Relaxed structures from a DFT study of Hdmpd adsorbed on Ru(0001)

They can include metastable forms and reference structures, such as a clean host or a free molecule. Learned potentials proposed many of the starting structures, and made any amorphous part.

A slab (C7H12Ru64), relaxed in rev-vdW-DF2 with the first 32 atoms held:
83
Lattice="10.8425 0 0 -5.4212 9.3898 0 0 0 25" pbc="T T F"
Ru 0 1.565 6
Ru 2.711 1.565 6
Ru 5.421 1.565 6
Ru 8.132 1.565 6
Ru -1.355 3.912 6
Ru 1.355 3.912 6
Ru 4.066 3.912 6
Ru 6.777 3.912 6
Ru -2.711 6.26 6
Ru 0 6.26 6
Ru 2.711 6.26 6
Ru 5.421 6.26 6
Ru -4.066 8.607 6
Ru -1.355 8.607 6
Ru 1.355 8.607 6
Ru 4.066 8.607 6
Ru 1.355 0.783 8.138
Ru 4.066 0.783 8.138
Ru 6.777 0.783 8.138
Ru 9.487 0.783 8.138
Ru 0 3.13 8.138
Ru 2.711 3.13 8.138
Ru 5.421 3.13 8.138
Ru 8.132 3.13 8.138
Ru -1.355 5.477 8.138
Ru 1.355 5.477 8.138
Ru 4.066 5.477 8.138
Ru 6.777 5.477 8.138
Ru -2.711 7.825 8.138
Ru 0 7.825 8.138
Ru 2.711 7.825 8.138
Ru 5.421 7.825 8.138
Ru 2.713 6.25 10.247
Ru -0.002 6.261 10.223
Ru 0.008 1.562 10.273
Ru 2.723 1.562 10.277
Ru 5.435 1.564 10.275
Ru 8.142 1.558 10.268
Ru -1.346 3.916 10.268
Ru 1.365 3.912 10.259
Ru 4.081 3.907 10.276
Ru 6.783 3.911 10.266
Ru -2.701 6.255 10.272
Ru 5.427 6.252 10.283
Ru -4.05 8.601 10.276
Ru -1.356 8.614 10.268
Ru 1.374 8.601 10.282
Ru 4.058 8.601 10.273
Ru 1.377 0.796 12.321
Ru 4.074 0.783 12.329
Ru 6.782 0.807 12.329
Ru 9.499 0.818 12.32
Ru 0.004 3.1 12.32
Ru 2.719 3.103 12.32
Ru 5.435 3.131 12.335
Ru 8.137 3.131 12.329
Ru -1.369 5.465 12.344
Ru 4.089 5.461 12.347
Ru 6.802 5.468 12.326
Ru -2.71 7.833 12.326
Ru -0.01 7.841 12.339
Ru 5.462 7.835 12.328
Ru 1.359 5.457 12.388
Ru 2.768 7.866 12.461
C 0.265 6.327 14.118
C 2.799 6.565 14.324
H 0.123 7.451 14.264
H 3.704 5.904 14.449
C 1.563 5.776 14.488
H 5.268 7.622 14.472
H -0.609 5.814 14.57
C 3.08 7.953 14.641
C 4.517 8.227 15.046
H 4.779 9.293 14.955
H 1.081 8.729 15.191
H 0.757 3.926 15.28
H 2.536 3.996 15.252
H 7.843 0.466 15.408
C 1.623 4.59 15.422
C 2.135 8.795 15.479
H 4.684 7.929 16.102
H 1.633 4.933 16.474
H 2.218 8.498 16.543

A slab (C7H12Ru64), relaxed in rev-vdW-DF2 with the first 32 atoms held:
83
Lattice="10.8425 0 0 -5.4212 9.3898 0 0 0 25" pbc="T T F"
Ru 0 1.565 6
Ru 2.711 1.565 6
Ru 5.421 1.565 6
Ru 8.132 1.565 6
Ru -1.355 3.912 6
Ru 1.355 3.912 6
Ru 4.066 3.912 6
Ru 6.777 3.912 6
Ru -2.711 6.26 6
Ru 0 6.26 6
Ru 2.711 6.26 6
Ru 5.421 6.26 6
Ru -4.066 8.607 6
Ru -1.355 8.607 6
Ru 1.355 8.607 6
Ru 4.066 8.607 6
Ru 1.355 0.783 8.138
Ru 4.066 0.783 8.138
Ru 6.777 0.783 8.138
Ru 9.487 0.783 8.138
Ru 0 3.13 8.138
Ru 2.711 3.13 8.138
Ru 5.421 3.13 8.138
Ru 8.132 3.13 8.138
Ru -1.355 5.477 8.138
Ru 1.355 5.477 8.138
Ru 4.066 5.477 8.138
Ru 6.777 5.477 8.138
Ru -2.711 7.825 8.138
Ru 0 7.825 8.138
Ru 2.711 7.825 8.138
Ru 5.421 7.825 8.138
Ru 5.424 6.261 10.249
Ru 0.011 1.563 10.274
Ru 2.721 1.561 10.265
Ru 5.426 1.562 10.287
Ru 8.145 1.56 10.272
Ru -1.349 3.908 10.265
Ru 1.365 3.909 10.265
Ru 4.069 3.913 10.268
Ru 6.781 3.906 10.264
Ru -2.703 6.256 10.256
Ru 0.007 6.253 10.272
Ru 2.713 6.259 10.268
Ru -4.056 8.591 10.27
Ru -1.359 8.604 10.275
Ru 1.365 8.601 10.28
Ru 4.065 8.607 10.271
Ru 1.353 0.811 12.332
Ru 4.09 0.801 12.325
Ru 6.79 0.775 12.333
Ru 9.484 0.78 12.326
Ru 0.001 3.142 12.328
Ru 2.692 3.121 12.327
Ru 5.407 3.106 12.346
Ru 8.163 3.101 12.319
Ru -1.315 5.455 12.318
Ru 1.362 5.472 12.329
Ru 0.018 7.825 12.326
Ru 2.703 7.83 12.33
Ru 5.396 7.858 12.332
Ru 6.806 5.429 12.398
Ru 4.051 5.47 12.358
Ru -2.7 7.851 12.416
C 5.479 4.946 14.145
H 4.538 5.56 14.336
C -4.01 7.039 14.296
H 5.81 7.535 14.317
H 1.121 0.336 14.526
C 6.742 5.597 14.521
H 5.354 3.938 14.587
C -2.94 7.982 14.603
H -1.184 6.687 14.926
H 2.806 0.698 15.048
C -3.418 9.338 15.094
H -2.122 4.968 15.226
H 7.456 3.74 15.323
H -0.959 8.391 15.326
C 7.656 4.816 15.436
C -1.686 7.564 15.353
H -3.764 9.277 16.146
H -1.914 7.353 16.417
H 7.469 5.092 16.49

A slab (C7H12Ru64), relaxed in rev-vdW-DF2 with the first 32 atoms held:
83
Lattice="10.8425 0 0 -5.4212 9.3898 0 0 0 25" pbc="T T F"
Ru 0 1.565 6
Ru 2.711 1.565 6
Ru 5.421 1.565 6
Ru 8.132 1.565 6
Ru -1.355 3.912 6
Ru 1.355 3.912 6
Ru 4.066 3.912 6
Ru 6.777 3.912 6
Ru -2.711 6.26 6
Ru 0 6.26 6
Ru 2.711 6.26 6
Ru 5.421 6.26 6
Ru -4.066 8.607 6
Ru -1.355 8.607 6
Ru 1.355 8.607 6
Ru 4.066 8.607 6
Ru 1.355 0.783 8.138
Ru 4.066 0.783 8.138
Ru 6.777 0.783 8.138
Ru 9.487 0.783 8.138
Ru 0 3.13 8.138
Ru 2.711 3.13 8.138
Ru 5.421 3.13 8.138
Ru 8.132 3.13 8.138
Ru -1.355 5.477 8.138
Ru 1.355 5.477 8.138
Ru 4.066 5.477 8.138
Ru 6.777 5.477 8.138
Ru -2.711 7.825 8.138
Ru 0 7.825 8.138
Ru 2.711 7.825 8.138
Ru 5.421 7.825 8.138
Ru 5.432 1.559 10.25
Ru 0.021 1.55 10.284
Ru 2.71 1.554 10.269
Ru 8.139 1.557 10.273
Ru -1.344 3.906 10.275
Ru 1.349 3.912 10.264
Ru 4.077 3.914 10.262
Ru 6.788 3.915 10.269
Ru -2.703 6.246 10.274
Ru 0.009 6.26 10.273
Ru 2.713 6.251 10.258
Ru 5.427 6.256 10.266
Ru -4.062 8.615 10.26
Ru -1.357 8.614 10.275
Ru 1.348 8.609 10.262
Ru 4.076 8.603 10.263
Ru 6.795 0.756 12.324
Ru 9.454 0.789 12.324
Ru -0.019 3.145 12.326
Ru 5.453 3.14 12.34
Ru 8.148 3.132 12.326
Ru 2.735 3.194 12.338
Ru 6.772 5.447 12.315
Ru -1.342 5.459 12.332
Ru 1.348 5.491 12.331
Ru 4.068 5.52 12.318
Ru -2.695 7.799 12.323
Ru 0.017 7.822 12.329
Ru 2.7 7.818 12.322
Ru 5.398 7.805 12.308
Ru 4.045 0.798 12.429
Ru 1.3 0.719 12.518
C 4.007 2.36 14.049
H 3.218 3.197 14.206
C 3.514 1.065 14.525
H 4.956 2.738 14.502
H -2.825 7.703 14.469
C 2.03 1.072 14.585
C -4.277 9.369 14.733
H 1.596 2.049 14.847
H 6.33 7.202 14.836
C -3.757 7.981 15.024
H 4.464 8.91 15.094
H -0.566 1.26 15.168
C 10.651 0.252 15.398
H 5.412 0.547 15.411
H -1.189 8.624 15.499
C 4.345 0.324 15.554
H -3.468 7.91 16.093
H -0.075 0.172 16.497
H 4.055 0.646 16.572

A slab (C7H12Ru64), relaxed in rev-vdW-DF2 with the first 32 atoms held:
83
Lattice="10.8425 0 0 -5.4212 9.3898 0 0 0 25" pbc="T T F"
Ru 0 1.565 6
Ru 2.711 1.565 6
Ru 5.421 1.565 6
Ru 8.132 1.565 6
Ru -1.355 3.912 6
Ru 1.355 3.912 6
Ru 4.066 3.912 6
Ru 6.777 3.912 6
Ru -2.711 6.26 6
Ru 0 6.26 6
Ru 2.711 6.26 6
Ru 5.421 6.26 6
Ru -4.066 8.607 6
Ru -1.355 8.607 6
Ru 1.355 8.607 6
Ru 4.066 8.607 6
Ru 1.355 0.783 8.138
Ru 4.066 0.783 8.138
Ru 6.777 0.783 8.138
Ru 9.487 0.783 8.138
Ru 0 3.13 8.138
Ru 2.711 3.13 8.138
Ru 5.421 3.13 8.138
Ru 8.132 3.13 8.138
Ru -1.355 5.477 8.138
Ru 1.355 5.477 8.138
Ru 4.066 5.477 8.138
Ru 6.777 5.477 8.138
Ru -2.711 7.825 8.138
Ru 0 7.825 8.138
Ru 2.711 7.825 8.138
Ru 5.421 7.825 8.138
Ru 2.714 1.547 10.271
Ru 0 1.563 10.253
Ru 5.428 1.564 10.275
Ru 8.14 1.559 10.264
Ru -1.34 3.903 10.266
Ru 1.353 3.904 10.257
Ru 4.072 3.914 10.258
Ru 6.782 3.91 10.268
Ru -2.709 6.262 10.283
Ru 0.006 6.255 10.261
Ru 2.717 6.258 10.253
Ru 5.423 6.253 10.266
Ru -4.06 8.604 10.278
Ru -1.341 8.607 10.276
Ru 1.363 8.604 10.276
Ru 4.077 8.605 10.268
Ru 1.357 0.762 12.325
Ru 4.076 0.77 12.332
Ru 6.78 0.787 12.337
Ru 9.483 0.78 12.327
Ru 2.734 3.101 12.329
Ru 5.45 3.114 12.328
Ru 8.123 3.123 12.325
Ru -1.385 5.49 12.32
Ru 6.796 5.48 12.325
Ru -2.705 7.838 12.336
Ru -0.002 7.837 12.329
Ru 5.445 7.838 12.324
Ru 2.713 7.866 12.329
Ru -0.022 3.149 12.389
Ru 1.337 5.46 12.383
Ru 4.078 5.49 12.378
C 2.556 4.655 14.239
H 2.746 3.521 14.254
C 0.261 3.726 14.45
C 1.155 4.922 14.517
C 3.805 5.376 14.536
H 3.058 7.452 14.654
H 4.958 3.514 14.758
H 0.715 2.805 14.861
H -0.711 3.905 14.93
C 4.864 4.519 15.218
H 5.853 5.002 15.176
C 3.743 6.751 15.175
H 1.14 7.008 15.235
H 4.743 7.214 15.166
H -0.412 6.162 15.307
C 0.675 6.036 15.428
H 3.404 6.695 16.228
H 4.606 4.36 16.285
H 0.863 5.76 16.483

A slab (C7H12Ru64), relaxed in rev-vdW-DF2 with the first 32 atoms held:
83
Lattice="10.8425 0 0 -5.4212 9.3898 0 0 0 25" pbc="T T F"
Ru 0 1.565 6
Ru 2.711 1.565 6
Ru 5.421 1.565 6
Ru 8.132 1.565 6
Ru -1.355 3.912 6
Ru 1.355 3.912 6
Ru 4.066 3.912 6
Ru 6.777 3.912 6
Ru -2.711 6.26 6
Ru 0 6.26 6
Ru 2.711 6.26 6
Ru 5.421 6.26 6
Ru -4.066 8.607 6
Ru -1.355 8.607 6
Ru 1.355 8.607 6
Ru 4.066 8.607 6
Ru 1.355 0.783 8.138
Ru 4.066 0.783 8.138
Ru 6.777 0.783 8.138
Ru 9.487 0.783 8.138
Ru 0 3.13 8.138
Ru 2.711 3.13 8.138
Ru 5.421 3.13 8.138
Ru 8.132 3.13 8.138
Ru -1.355 5.477 8.138
Ru 1.355 5.477 8.138
Ru 4.066 5.477 8.138
Ru 6.777 5.477 8.138
Ru -2.711 7.825 8.138
Ru 0 7.825 8.138
Ru 2.711 7.825 8.138
Ru 5.421 7.825 8.138
Ru 4.075 3.9 10.248
Ru 6.792 3.913 10.223
Ru 0.007 1.564 10.266
Ru 2.709 1.561 10.273
Ru 5.423 1.564 10.258
Ru 8.135 1.571 10.269
Ru -1.352 3.907 10.271
Ru 1.363 3.905 10.284
Ru -2.698 6.267 10.268
Ru -0.004 6.253 10.276
Ru 2.732 6.254 10.272
Ru 5.417 6.255 10.282
Ru -4.066 8.605 10.274
Ru -1.353 8.604 10.277
Ru 1.362 8.605 10.272
Ru 4.07 8.601 10.267
Ru 1.349 0.784 12.334
Ru 4.064 0.756 12.323
Ru 6.778 0.754 12.319
Ru 9.485 0.783 12.327
Ru -0.02 3.121 12.327
Ru 8.151 3.12 12.341
Ru -1.349 5.486 12.326
Ru 1.322 5.49 12.329
Ru 6.794 5.494 12.339
Ru -2.711 7.826 12.33
Ru -0.013 7.837 12.32
Ru 5.425 7.848 12.329
Ru 2.711 7.862 12.318
Ru 2.691 3.107 12.35
Ru 5.424 3.108 12.389
Ru 4.017 5.518 12.457
C 6.508 3.981 14.122
C 3.973 4.212 14.318
H 6.643 5.106 14.262
H 3.071 3.546 14.441
C 5.211 3.427 14.489
H 1.496 5.257 14.451
H 7.382 3.472 14.578
C 3.684 5.598 14.633
C 2.244 5.863 15.032
H 1.977 6.928 14.95
H 4.237 1.645 15.245
H 5.676 6.386 15.192
H 6.015 1.575 15.278
C 5.149 2.239 15.419
H 4.327 7.502 15.411
C 4.621 6.443 15.478
H 2.07 5.551 16.083
H 5.137 2.58 16.471
H 4.536 6.14 16.54
